Relaxed structures from a DFT study of a free-standing (001) film of 4 cation layers cut from polar orthorhombic (Pca21) ZrO2; polar axis c, with 1 × (F⁻ added on the positive face and O replaced by F on the negative face) per 27 Å² cell

They can include metastable forms, forms that only their symmetry keeps from distorting, and reference structures, such as a clean host or a free molecule. Many lattices were held, and may come from another functional. Learned potentials proposed many of the starting structures, and made any amorphous part.

A film (2 F, 15 O and 8 Zr atoms), relaxed in r2SCAN+rVV10:
25
Lattice="5.0622 0 0 0 5.2732 0 0 0 24" pbc="T T F"
F 2.217 1.199 6.988
O 0.353 3.362 7.718
O 4.428 0.567 8.182
Zr 3.779 2.417 8.302
Zr 1.179 5.151 8.305
O 2.693 3.95 9.264
O 2.202 1.342 9.494
O 4.558 2.146 10.244
O 0.459 4.705 10.285
Zr 3.675 0.227 10.661
Zr 1.377 2.85 10.752
O 2.766 4.063 11.898
O 2.332 1.42 12
O 4.649 0.689 12.612
O 0.444 3.311 12.676
Zr 1.33 5.156 13.204
Zr 3.78 2.468 13.287
O 2.71 3.943 14.404
O 2.296 1.283 14.509
O 4.677 1.988 15.231
O 0.293 4.599 15.162
Zr 1.471 2.917 15.74
Zr 3.552 0.123 15.758
O 2.573 4.142 16.903
F 2.351 1.497 17.012

A film (16 O and 8 Zr atoms), relaxed in r2SCAN+rVV10:
24
Lattice="5.0622 0 0 0 5.2732 0 0 0 23.5" pbc="T T F"
O 4.678 1.476 7.013
O 0.379 4.112 7.014
Zr 0.923 0.446 8.05
Zr 4.134 3.082 8.05
O 2.474 1.749 8.86
O 2.582 4.386 8.86
O 0.017 1.895 9.509
O 5.04 4.531 9.509
Zr 3.543 0.524 10.321
Zr 1.514 3.161 10.321
O 2.949 2.252 11.391
O 2.109 4.888 11.392
O 4.64 0.491 12.108
O 0.416 3.128 12.107
Zr 4.045 2.217 13.177
Zr 1.012 4.854 13.177
O 2.509 0.848 13.991
O 2.548 3.484 13.991
O 0.052 0.993 14.64
O 5.006 3.629 14.64
Zr 1.604 2.298 15.45
Zr 3.454 4.935 15.45
O 2.911 1.267 16.487
O 2.147 3.904 16.487
